Relaxed structures: Pb3Ga3Ge2SbO14

In Pb3Ga3Ge2SbO14, one Pb atom in 6 was replaced by Sc or Cu. All runs used one cell of 46 atoms, in which the atoms and the lattice relaxed.

Pb3Ga3Ge2SbO14 (P321), relaxed in r2SCAN:
{"group": "P321", "cell": {"a": 8.464, "c": 5.126}, "sites": [["Ga", "3f", 0, 0.2476, 0.5], ["Ge", "2d", "1/3", "2/3", 0.5242], ["O", "2d", "1/3", "2/3", 0.1887], ["O", "6g", 0.0902, 0.8738, 0.2308], ["O", "6g", 0.1654, 0.4614, 0.6691], ["Pb", "3e", 0, 0.5791, 0], ["Sb", "1a", 0, 0, 0]]}

Pb3Ga3Ge2SbO14 (P321), relaxed in PBEsol:
{"group": "P321", "cell": {"a": 8.437, "c": 5.134}, "sites": [["Ga", "3f", 0, 0.2462, 0.5], ["Ge", "2d", "1/3", "2/3", 0.5253], ["O", "2d", "1/3", "2/3", 0.1885], ["O", "6g", 0.0875, 0.87, 0.2324], ["O", "6g", 0.1631, 0.4612, 0.6738], ["Pb", "3e", 0, 0.5768, 0], ["Sb", "1a", 0, 0, 0]]}

Pb3Ga3Ge2SbO14 (P321), relaxed in r2SCAN+rVV10:
{"group": "P321", "cell": {"a": 8.424, "c": 5.112}, "sites": [["Ga", "3f", 0, 0.2467, 0.5], ["Ge", "2d", "1/3", "2/3", 0.5248], ["O", "2d", "1/3", "2/3", 0.1883], ["O", "6g", 0.089, 0.8721, 0.2313], ["O", "6g", 0.1654, 0.4607, 0.671], ["Pb", "3e", 0, 0.5773, 0], ["Sb", "1a", 0, 0, 0]]}

Sc substituting for Pb in Pb3Ga3Ge2SbO14 (P321), 1 in 6, relaxed in r2SCAN:
{"group": "C2", "cell": {"a": 14.44, "b": 8.616, "c": 10.197, "beta": 91.26}, "sites": [["Ga", "4c", 0.0026, 0.2443, 0.7453], ["Ga", "4c", 0.1241, 0.8638, 0.7634], ["Ga", "4c", 0.1333, 0.8807, 0.2444], ["Ge", "4c", 0.1529, 0.5017, 0.2454], ["Ge", "4c", 0.1588, 0.5004, 0.7699], ["O", "4c", 0.0502, 0.8276, 0.1092], ["O", "4c", 0.0559, 0.8319, 0.6122], ["O", "4c", 0.0633, 0.1531, 0.1208], ["O", "4c", 0.0657, 0.1531, 0.6104], ["O", "4c", 0.0733, 0.3924, 0.3407], ["O", "4c", 0.0925, 0.3511, 0.8397], ["O", "4c", 0.1073, 0.0126, 0.381], ["O", "4c", 0.1085, 0.5032, 0.086], ["O", "4c", 0.1087, 0.6673, 0.8426], ["O", "4c", 0.1098, 0.0169, 0.8877], ["O", "4c", 0.1595, 0.4946, 0.6005], ["O", "4c", 0.1719, 0.6876, 0.3134], ["O", "4c", 0.2309, 0.9724, 0.1572], ["O", "4c", 0.2496, 0.3779, 0.2678], ["Pb", "2b", 0, 0.5807, 0.5], ["Pb", "4c", 0.1948, 0.2302, 0.0062], ["Pb", "4c", 0.2021, 0.2357, 0.4938], ["Sb", "2a", 0, 0.0027, 0], ["Sb", "2b", 0, 0.9949, 0.5], ["Sc", "2a", 0, 0.6248, 0]]}

Sc substituting for Pb in Pb3Ga3Ge2SbO14 (P321), 1 in 6, relaxed in PBEsol:
{"group": "C2", "cell": {"a": 14.391, "b": 8.589, "c": 10.212, "beta": 91.37}, "sites": [["Ga", "4c", 0.0029, 0.2433, 0.7447], ["Ga", "4c", 0.1232, 0.865, 0.7641], ["Ga", "4c", 0.1328, 0.8811, 0.2444], ["Ge", "4c", 0.1532, 0.5016, 0.2466], ["Ge", "4c", 0.1593, 0.5017, 0.77], ["O", "4c", 0.0493, 0.8241, 0.1101], ["O", "4c", 0.0536, 0.8285, 0.6139], ["O", "4c", 0.0652, 0.1517, 0.1239], ["O", "4c", 0.0677, 0.1515, 0.6112], ["O", "4c", 0.073, 0.3923, 0.3432], ["O", "4c", 0.0909, 0.3539, 0.8413], ["O", "4c", 0.1091, 0.0142, 0.3822], ["O", "4c", 0.1096, 0.5019, 0.0858], ["O", "4c", 0.1097, 0.6689, 0.8461], ["O", "4c", 0.1111, 0.0208, 0.887], ["O", "4c", 0.1613, 0.4993, 0.6], ["O", "4c", 0.1731, 0.6881, 0.3161], ["O", "4c", 0.2307, 0.9694, 0.1539], ["O", "4c", 0.2497, 0.3738, 0.27], ["Pb", "2b", 0, 0.5795, 0.5], ["Pb", "4c", 0.195, 0.235, 0.0075], ["Pb", "4c", 0.2037, 0.2337, 0.4912], ["Sb", "2a", 0, 0.0031, 0], ["Sb", "2b", 0, 0.9943, 0.5], ["Sc", "2a", 0, 0.6233, 0]]}

Sc substituting for Pb in Pb3Ga3Ge2SbO14 (P321), 1 in 6, relaxed in r2SCAN+rVV10:
{"group": "C2", "cell": {"a": 14.353, "b": 8.561, "c": 10.165, "beta": 90.91}, "sites": [["Ga", "4c", 0.0027, 0.2438, 0.7459], ["Ga", "4c", 0.1229, 0.8645, 0.7626], ["Ga", "4c", 0.1327, 0.8813, 0.2439], ["Ge", "4c", 0.1535, 0.5008, 0.2456], ["Ge", "4c", 0.1591, 0.5015, 0.7697], ["O", "4c", 0.0503, 0.8277, 0.1084], ["O", "4c", 0.054, 0.8306, 0.6125], ["O", "4c", 0.0641, 0.1528, 0.12], ["O", "4c", 0.0669, 0.1521, 0.6111], ["O", "4c", 0.073, 0.3913, 0.3409], ["O", "4c", 0.092, 0.3524, 0.8405], ["O", "4c", 0.108, 0.6682, 0.8438], ["O", "4c", 0.1085, 0.0149, 0.3809], ["O", "4c", 0.1098, 0.0186, 0.887], ["O", "4c", 0.1099, 0.5025, 0.0856], ["O", "4c", 0.1622, 0.4998, 0.6], ["O", "4c", 0.1696, 0.6878, 0.3152], ["O", "4c", 0.231, 0.9725, 0.1553], ["O", "4c", 0.2495, 0.8766, 0.7291], ["Pb", "2b", 0, 0.5789, 0.5], ["Pb", "4c", 0.198, 0.2299, 0.0046], ["Pb", "4c", 0.2067, 0.2301, 0.4914], ["Sb", "2a", 0, 0.0036, 0], ["Sb", "2b", 0, 0.9961, 0.5], ["Sc", "2a", 0, 0.6223, 0]]}

Cu substituting for Pb in Pb3Ga3Ge2SbO14 (P321), 1 in 6, spin-polarized, relaxed in r2SCAN (doubtful: the result may have an error that comes from the set-up or the analysis):
46
Lattice="8.3853 0.0593 -0.0299 -4.1406 7.3544 -0.0153 -0.0362 -0.0414 10.1684" pbc="T T T"
Sb -4.016 7.345 -0.004
Cu -0.966 6.54 0.134
O 4.218 2.734 0.957
O 7.109 0.919 1.08
O 4.067 5.812 1.115
O 1.584 0.569 1.203
O 0.635 6.375 1.578
O 0.816 3.461 1.702
O -1.628 4.882 1.772
Ga 6.17 0.038 2.403
Ge 0.026 4.889 2.388
Ga 1.109 1.794 2.522
Ga 5.184 5.526 2.55
Ge 4.175 2.545 2.67
O 5.332 1.403 3.326
O 2.679 2.06 3.448
O 4.553 4.064 3.489
O 2.864 6.496 3.784
O -0.144 1.608 3.855
O -2.741 6.677 3.878
O 0.156 4.988 4.095
Pb 3.479 0.089 5.04
Sb 8.331 0.08 4.998
Pb 6.535 3.111 5.076
Pb 2.343 4.411 5.064
O 4.32 2.364 6.009
O 1.388 0.724 6.22
O 7.032 0.988 6.177
O 4.033 5.854 6.16
O -1.639 5.276 6.754
O 1.025 6.178 6.784
O 0.429 3.484 6.902
Ge -0.095 5.04 7.546
Ga 6.324 0.03 7.599
Ga 1.037 1.889 7.598
Ga 5.133 5.61 7.636
Ge 4.249 2.407 7.725
O 2.65 2.242 8.408
O 4.74 3.966 8.428
O 5.336 1.281 8.537
O 3.251 6.421 8.749
O -0.044 1.54 9.036
O -2.536 6.546 9.119
O -0.094 5.148 9.285
Pb 6.477 2.954 10.112
Pb 2.583 4.133 10.079

Cu substituting for Pb in Pb3Ga3Ge2SbO14 (P321), 1 in 6, spin-polarized, relaxed in PBEsol (doubtful: the result may have an error that comes from the set-up or the analysis):
46
Lattice="8.3248 0.0712 -0.0286 -4.1002 7.3406 -0.0206 -0.0344 -0.0477 10.2001" pbc="T T T"
Sb 0.132 0.002 0.015
Cu -0.929 6.495 0.138
O 4.202 2.756 0.965
O 7.063 0.968 1.091
O 3.994 5.832 1.135
O 1.6 0.559 1.216
O 0.653 6.337 1.556
O 0.801 3.432 1.669
O -1.631 4.876 1.737
Ge 0.021 4.862 2.388
Ga 2.046 7.363 2.373
Ga 1.096 1.782 2.533
Ga 5.138 5.547 2.559
Ge 4.165 2.55 2.682
O 5.261 1.345 3.353
O 2.649 2.117 3.485
O 4.58 4.06 3.528
O 2.875 6.46 3.777
O -0.163 1.62 3.871
O -2.682 6.692 3.873
O 0.126 4.935 4.107
Pb 3.506 0.132 5.046
Sb 8.276 0.091 5.016
Pb 6.549 3.184 5.105
Pb 2.368 4.362 5.066
O 4.248 2.391 6.029
O 1.41 0.698 6.247
O 6.994 1.025 6.208
O 3.987 5.842 6.176
O -1.649 5.207 6.772
O 0.995 6.21 6.783
O 0.465 3.483 6.866
Ga 6.29 0.044 7.62
Ga 1.022 1.877 7.607
Ge -0.083 5.028 7.556
Ga 5.073 5.609 7.678
Ge 4.205 2.407 7.758
O 2.608 2.245 8.473
O 4.696 3.964 8.49
O 5.297 1.28 8.579
O 3.258 6.391 8.759
O -0.073 1.537 9.044
O -2.478 6.532 9.148
O -0.05 5.097 9.308
Pb 6.429 2.98 10.136
Pb 2.545 4.131 10.114

Cu substituting for Pb in Pb3Ga3Ge2SbO14 (P321), 1 in 6, spin-polarized, relaxed in r2SCAN+rVV10 (doubtful: the result may have an error that comes from the set-up or the analysis):
46
Lattice="8.3332 0.0567 -0.0243 -4.1168 7.3095 -0.0124 -0.0295 -0.0335 10.1404" pbc="T T T"
Sb -3.987 7.303 -0.004
Cu -0.945 6.538 0.14
O 4.19 2.709 0.957
O 7.088 0.934 1.097
O 4.025 5.776 1.119
O 1.604 0.56 1.191
O 0.625 6.344 1.576
O 0.812 3.433 1.684
O -1.63 4.839 1.765
Ga 6.142 0.037 2.399
Ge 0.02 4.854 2.383
Ga 1.102 1.772 2.513
Ga 5.141 5.498 2.552
Ge 4.152 2.527 2.67
O 5.302 1.388 3.335
O 2.657 2.052 3.455
O 4.519 4.042 3.498
O -0.152 1.614 3.845
O 2.849 6.442 3.778
O -2.716 6.657 3.856
O 0.139 4.932 4.09
Pb 3.489 0.09 5.026
Sb 8.28 0.081 4.988
Pb 6.524 3.137 5.071
Pb 2.349 4.342 5.061
O 4.278 2.353 6.003
O 4.005 5.806 6.141
O 1.394 0.713 6.201
O 7 1.001 6.176
O -1.629 5.259 6.73
O 1.031 6.144 6.757
O 0.412 3.463 6.871
Ge -0.091 5.02 7.53
Ga 6.292 0.036 7.586
Ga 1.025 1.874 7.569
Ga 5.095 5.585 7.625
Ge 4.22 2.385 7.719
O 2.622 2.228 8.405
O 4.722 3.941 8.418
O 5.288 1.251 8.542
O 3.247 6.373 8.724
O -0.056 1.543 9.006
O -2.501 6.525 9.088
O -0.076 5.133 9.268
Pb 6.443 2.972 10.091
Pb 2.544 4.112 10.052
